Relaxed structures: P-3m1 Ba3MgNb2O9(0001) on Pm-3m KMnF3(111)

2 cells of Ba3MgNb2O9(0001) on 2 of KMnF3(111), with [2-1-10] along [1-10]; the film is strained by +1.9% and +1.9% in the plane and −0.9% along its normal. The learned potential PET-MAD placed the film on the substrate, for up to three pairs of terminations. DFT then relaxed up to 6 Å on each side of the interface, with the rest of the substrate held and the rest of the film rigid, and the same atoms of each slab alone.

The interface (18 Ba, 48 F, 16 K, 6 Mg, 16 Mn, 12 Nb and 54 O atoms), relaxed in r2SCAN+rVV10:
170
Lattice="-2.9365 5.0862 0 -8.8096 -5.0862 0 0 0 53.76" pbc="T T F"
F -7.642 -1.028 6.878
F -4.706 4.061 6.879
Mn -8.79 -1.684 8.1
Mn -2.917 -1.684 8.099
F -4.446 -2.565 8.801
F -1.507 2.522 8.801
K -6.028 -0.085 8.911
K -0.154 -0.086 8.911
F -7.508 -2.682 9.218
F -9.007 -0.073 9.215
F -3.135 -0.071 9.214
F -4.57 2.405 9.218
Mn -5.908 -3.41 10.158
Mn -2.97 1.676 10.158
F -5.82 -1.673 11.224
F -7.292 0.884 11.223
F -1.419 0.884 11.223
F -2.883 3.412 11.225
K -8.839 -1.712 11.423
K -2.966 -1.712 11.423
F -10.224 0.875 11.444
F -4.35 0.876 11.444
Mn -5.873 0 12.396
Mn 0 0 12.396
F -8.81 -3.391 13.595
K -5.873 -3.391 13.595
F -10.278 -0.848 13.595
F -7.341 -0.848 13.595
F -4.405 -0.848 13.595
F -1.468 -0.848 13.595
F -5.873 1.695 13.595
K -2.937 1.695 13.595
Mn -8.81 -1.695 14.794
Mn -2.936 -1.695 14.794
F -7.341 -2.543 15.992
F -4.405 -2.543 15.992
F -8.81 0 15.992
K -5.873 0 15.992
F -2.937 0 15.992
K 0 0 15.992
F -4.405 2.543 15.992
F -1.468 2.543 15.992
Mn -5.873 -3.391 17.191
Mn -2.937 1.695 17.191
F -7.341 -4.239 18.39
K -8.81 -1.695 18.39
F -5.873 -1.695 18.39
K -2.936 -1.695 18.39
F -7.341 0.848 18.39
F -4.405 0.848 18.39
F -1.468 0.848 18.39
F -2.937 3.391 18.39
Mn -5.873 0 19.589
Mn 0 0 19.589
F -8.97 -3.265 20.582
K -8.768 1.698 20.66
K -2.963 1.653 20.723
F -5.772 1.757 20.672
F -4.388 -0.863 20.789
F -7.344 -0.799 20.784
F -10.236 -0.618 20.865
F -4.362 4.252 20.896
Mn -8.817 -1.704 21.929
Mn -5.88 3.34 22.014
F -7.344 -2.856 22.83
F -1.589 2.524 22.948
F -7.348 2.243 22.979
K -5.849 -0.13 23.136
K -0.067 -0.03 23.202
F -3.099 -0.045 23.271
F -4.538 2.358 23.275
F -8.534 -0.24 23.391
Mn -8.912 1.595 24.194
Mn -2.874 1.759 24.306
F -5.736 -1.848 25.205
F -10.376 0.788 25.352
F -1.446 0.873 25.394
F -3.028 3.435 25.402
K -8.78 -1.717 25.596
K -2.99 -1.556 25.597
Mg -8.796 -4.976 26.792
O -5.84 1.995 27.748
O -8.786 -3.226 27.782
Ba -5.824 -3.145 27.828
O -10.27 -0.802 27.773
O -7.503 -0.748 27.757
O -4.251 -0.687 27.819
O -1.462 -0.701 27.817
Ba -2.963 1.813 27.904
Nb -8.809 -1.543 28.803
Nb -2.911 -1.541 28.799
Ba -5.863 0.159 29.939
O -7.314 -2.4 30.049
Ba -8.799 -4.939 30.138
O -10.292 -2.425 30.075
O -4.41 -2.417 30.054
O -8.822 0.141 30.059
O -2.911 0.162 30.108
O -4.372 2.667 30.083
Nb -5.851 -3.238 31.351
Nb -2.93 1.832 31.352
O -7.27 -4.06 32.373
Ba -8.796 -1.55 32.403
O -5.864 -1.612 32.369
Ba -2.923 -1.55 32.403
O -7.382 1.022 32.368
O -4.333 1.026 32.373
O -1.509 1.022 32.368
O -2.928 3.474 32.369
Mg -8.796 -4.941 33.588
Mg -5.86 0.145 33.588
O -8.797 -3.183 34.806
Ba -5.861 -3.246 34.771
O -10.21 -0.73 34.806
O -7.385 -0.735 34.808
O -4.337 -0.73 34.806
O -1.512 -0.736 34.808
Ba -2.925 1.84 34.771
O -5.86 1.903 34.806
Nb -8.799 -1.552 35.834
Nb -2.925 -1.552 35.834
Ba -8.798 -4.941 37.093
O -10.267 -2.397 37.092
O -7.331 -2.402 37.093
O -4.394 -2.397 37.092
O -8.798 0.145 37.095
Ba -5.861 0.145 37.093
O -2.925 0.145 37.095
O -4.394 2.684 37.093
Nb -5.86 -3.246 38.352
Nb -2.924 1.84 38.352
O -7.27 -4.06 39.385
Ba -8.796 -1.55 39.414
O -5.864 -1.612 39.38
Ba -2.923 -1.55 39.414
O -7.382 1.022 39.379
O -4.333 1.026 39.385
O -1.509 1.022 39.379
O -2.928 3.474 39.38
Mg -8.796 -4.941 40.599
Mg -5.86 0.145 40.599
O -8.797 -3.183 41.817
Ba -5.861 -3.246 41.782
O -10.21 -0.73 41.818
O -7.385 -0.735 41.819
O -4.337 -0.73 41.818
O -1.512 -0.736 41.819
Ba -2.925 1.84 41.782
O -5.86 1.903 41.817
Nb -8.813 -1.558 42.851
Nb -2.92 -1.547 42.864
Ba -5.862 0.143 43.931
O -10.243 -2.381 44.102
O -7.311 -2.369 44.145
O -4.353 -2.372 44.141
O -8.758 0.142 44.145
O -2.958 0.112 44.109
O -4.437 2.673 44.109
Ba -8.79 -4.937 44.177
Nb -5.897 -3.266 45.439
Nb -2.91 1.85 45.423
O -7.26 -4.059 46.329
Ba -2.761 -1.456 46.315
O -1.518 1.032 46.293
O -2.923 3.461 46.301
Ba -8.942 -1.632 46.391
O -5.862 -1.628 46.507
O -7.391 1.035 46.502
O -4.338 1.021 46.487
Mg -5.87 0.139 47.051

The strained slab of P-3m1 Ba3MgNb2O9(0001) alone (18 Ba, 6 Mg, 12 Nb and 54 O atoms), relaxed in r2SCAN+rVV10:
90
Lattice="-2.9365 5.0862 0 -8.8096 -5.0862 0 0 0 33.6" pbc="T T F"
Mg -8.789 -4.934 6.836
O -8.871 -3.171 7.389
O -1.481 -0.772 7.407
O -10.178 -0.679 7.411
Ba -5.72 -3.176 7.518
O -7.373 -0.795 7.569
O -4.311 -0.737 7.591
Ba -3.072 1.739 7.586
O -5.881 1.897 7.597
Nb -2.929 -1.572 8.467
Nb -8.766 -1.538 8.457
O -7.353 -2.464 9.749
Ba -5.862 0.128 9.723
O -10.314 -2.42 9.751
O -4.424 -2.417 9.793
O -8.813 0.133 9.757
O -2.881 0.164 9.786
O -4.356 2.679 9.789
Ba -8.788 -4.949 9.956
Nb -5.842 -3.25 11.047
Nb -2.925 1.826 11.036
O -7.267 -4.072 12.082
Ba -8.794 -1.563 12.111
O -5.862 -1.625 12.077
Ba -2.921 -1.562 12.111
O -7.379 1.01 12.076
O -4.331 1.014 12.082
O -1.506 1.01 12.076
O -2.925 3.462 12.077
Mg -8.794 -4.953 13.296
Mg -5.857 0.133 13.296
Ba -5.858 -3.259 14.479
O -8.794 -3.196 14.514
O -10.207 -0.742 14.515
O -7.382 -0.748 14.516
O -4.334 -0.742 14.515
O -1.509 -0.748 14.516
Ba -2.922 1.828 14.479
O -5.857 1.891 14.514
Nb -8.796 -1.564 15.542
Nb -2.923 -1.564 15.542
Ba -8.795 -4.953 16.802
O -10.264 -2.409 16.8
O -7.328 -2.414 16.802
O -4.391 -2.409 16.8
O -8.796 0.133 16.803
Ba -5.858 0.133 16.802
O -2.922 0.133 16.803
O -4.391 2.672 16.802
Nb -5.857 -3.259 18.061
Nb -2.921 1.828 18.061
O -7.267 -4.072 19.093
Ba -8.794 -1.563 19.123
O -5.862 -1.625 19.088
Ba -2.921 -1.562 19.123
O -7.379 1.01 19.087
O -4.331 1.014 19.093
O -1.506 1.01 19.087
O -2.925 3.462 19.088
Mg -8.794 -4.953 20.308
Mg -5.857 0.133 20.308
Ba -5.858 -3.259 21.491
O -8.794 -3.196 21.526
O -10.207 -0.742 21.526
O -7.382 -0.748 21.528
O -4.334 -0.742 21.526
O -1.509 -0.748 21.528
Ba -2.922 1.828 21.491
O -5.857 1.891 21.526
Nb -8.81 -1.57 22.559
Nb -2.918 -1.559 22.572
Ba -5.86 0.131 23.639
O -10.24 -2.393 23.811
O -4.35 -2.385 23.849
O -2.955 0.1 23.817
O -4.434 2.661 23.817
Ba -8.787 -4.949 23.885
O -7.309 -2.381 23.854
O -8.755 0.13 23.854
Nb -5.894 -3.279 25.147
Nb -2.908 1.838 25.131
O -7.257 -4.071 26.038
Ba -2.758 -1.468 26.024
O -1.515 1.019 26.002
O -2.92 3.449 26.01
Ba -8.939 -1.644 26.099
O -5.859 -1.64 26.215
O -7.389 1.023 26.211
O -4.336 1.009 26.196
Mg -5.868 0.127 26.759

The interface (18 Ba, 48 F, 16 K, 6 Mg, 16 Mn, 12 Nb and 54 O atoms), relaxed in r2SCAN+rVV10:
170
Lattice="-2.9365 5.0862 0 -8.8096 -5.0862 0 0 0 51.84" pbc="T T F"
K -5.962 -0.056 6.572
K -3.025 5.032 6.572
F -7.216 -2.503 6.663
F -8.711 0.088 6.66
F -2.844 0.085 6.663
F -4.267 2.592 6.662
Mn -8.914 1.633 7.752
Mn -3.039 1.633 7.752
K -8.734 -1.653 8.714
F -5.687 -1.653 8.746
F -7.211 0.99 8.744
F -1.337 0.99 8.743
K -5.796 3.432 8.714
F -2.751 3.433 8.75
F -10.232 0.869 9.007
F -4.361 0.873 9.005
Mn -8.804 -5.083 9.979
Mn -5.868 0.003 9.979
F -7.37 -0.866 11.005
F -1.498 -0.864 11.006
F -8.848 -3.416 11.147
F -10.318 -0.868 11.148
F -4.445 -0.869 11.146
F -5.911 1.67 11.148
K -8.772 1.716 11.172
K -2.899 1.717 11.171
Mn -8.81 -1.695 12.195
Mn -2.936 -1.695 12.195
F -7.341 -2.543 13.394
F -4.405 -2.543 13.394
F -8.81 0 13.394
K -5.873 0 13.394
F -2.937 0 13.394
K 0 0 13.394
F -4.405 2.543 13.394
F -1.468 2.543 13.394
Mn -5.873 -3.391 14.593
Mn -2.937 1.695 14.593
F -7.341 -4.239 15.792
K -8.81 -1.695 15.792
F -5.873 -1.695 15.792
K -2.936 -1.695 15.792
F -7.341 0.848 15.792
F -4.405 0.848 15.792
F -1.468 0.848 15.792
F -2.937 3.391 15.792
Mn -5.873 0 16.991
Mn 0 0 16.991
F -8.81 -3.391 18.19
K -5.873 -3.391 18.19
F -10.278 -0.848 18.19
F -7.341 -0.848 18.19
F -4.405 -0.848 18.19
F -1.468 -0.848 18.19
F -5.873 1.695 18.19
K -2.937 1.695 18.19
Mn -8.804 -1.719 19.371
Mn -2.963 -1.669 19.418
F -1.597 2.561 20.446
F -7.349 -2.806 20.546
F -4.526 -2.57 20.473
K -5.842 0.04 20.533
K -2.947 5.002 20.462
F -3.073 0.111 20.58
F -8.773 -0.076 20.679
F -4.463 2.666 20.753
Mn -8.791 1.619 21.933
Mn -2.937 1.833 21.956
K -8.71 -1.954 22.457
K -3.267 -1.566 22.67
F -1.164 0.901 22.665
F -5.817 -1.582 22.82
F -7.018 1.045 22.78
F -2.28 3.547 23.027
F -4.242 0.855 23.22
F -9.824 0.762 23.699
Mn -0.279 0.042 24.237
Mn -5.95 0.072 24.192
F -4.483 3.604 24.25
F -7.768 -1.112 24.452
Mg -9.422 -0.721 25.373
O -11.166 -0.006 26.046
O -5.471 0.044 26.1
O -9.508 -2.523 26.279
Ba -6.577 -2.509 26.325
Ba -3.75 2.408 26.262
O -2.183 0.199 26.401
O -6.672 2.511 26.408
O -8.282 0.225 26.599
Nb -0.782 0.925 27.31
Nb -6.692 0.944 27.355
O -7.963 -3.396 28.53
Ba -3.684 -0.804 28.505
O -3.615 4.243 28.547
O -6.561 -0.861 28.582
O -5.059 1.683 28.56
O -2.09 1.743 28.629
Ba -9.562 -0.81 28.71
O -7.974 1.773 28.728
Nb -6.583 -2.482 29.86
Nb -3.676 2.597 29.863
O -8.009 -1.672 30.892
O -5.186 -1.679 30.896
Ba -6.597 0.898 30.926
Ba -0.724 0.898 30.926
O -9.532 0.96 30.89
O -3.659 0.96 30.89
O -5.072 3.414 30.892
O -2.25 3.408 30.896
Mg -9.533 -0.797 32.111
Mg -3.66 -0.797 32.111
O -9.537 -2.553 33.329
Ba -6.596 -2.492 33.294
O -11.055 0.082 33.329
O -8.008 0.083 33.331
O -5.182 0.082 33.329
O -2.135 0.083 33.331
O -6.6 2.533 33.329
Ba -3.659 2.595 33.294
Nb -6.595 0.9 34.357
Nb -0.722 0.9 34.357
O -8.065 -3.338 35.615
Ba -9.533 -0.796 35.616
O -6.592 -0.797 35.616
Ba -3.659 -0.796 35.616
O -8.064 1.748 35.618
O -5.128 1.748 35.615
O -2.191 1.748 35.618
O -3.655 4.289 35.616
Nb -6.596 -2.492 36.875
Nb -3.659 2.594 36.875
O -8.009 -1.672 37.903
O -5.186 -1.679 37.907
Ba -6.597 0.898 37.937
Ba -0.724 0.898 37.937
O -9.532 0.96 37.902
O -3.659 0.96 37.902
O -5.072 3.414 37.903
O -2.25 3.408 37.907
Mg -9.533 -0.797 39.122
Mg -3.66 -0.797 39.122
O -9.537 -2.553 40.34
Ba -6.596 -2.492 40.305
O -11.055 0.082 40.34
O -8.008 0.083 40.342
O -5.182 0.082 40.34
O -2.135 0.083 40.342
O -6.6 2.533 40.34
Ba -3.659 2.595 40.305
Nb -6.601 0.898 41.387
Nb -0.709 0.909 41.374
Ba -3.658 -0.796 42.453
O -8.09 -3.351 42.625
O -6.561 -0.765 42.632
O -8.019 1.76 42.632
Ba -9.54 -0.801 42.7
O -5.17 1.726 42.663
O -2.209 1.711 42.668
O -3.694 4.289 42.668
Nb -6.611 -2.499 43.946
Nb -3.624 2.615 43.962
O -8 -1.683 44.824
Ba -6.76 0.805 44.838
O -9.536 0.972 44.816
Ba -0.58 0.984 44.914
O -2.256 3.4 44.852
O -5.179 -1.677 45.01
O -3.665 0.974 45.025
O -5.06 3.404 45.03
Mg -3.65 -0.791 45.574
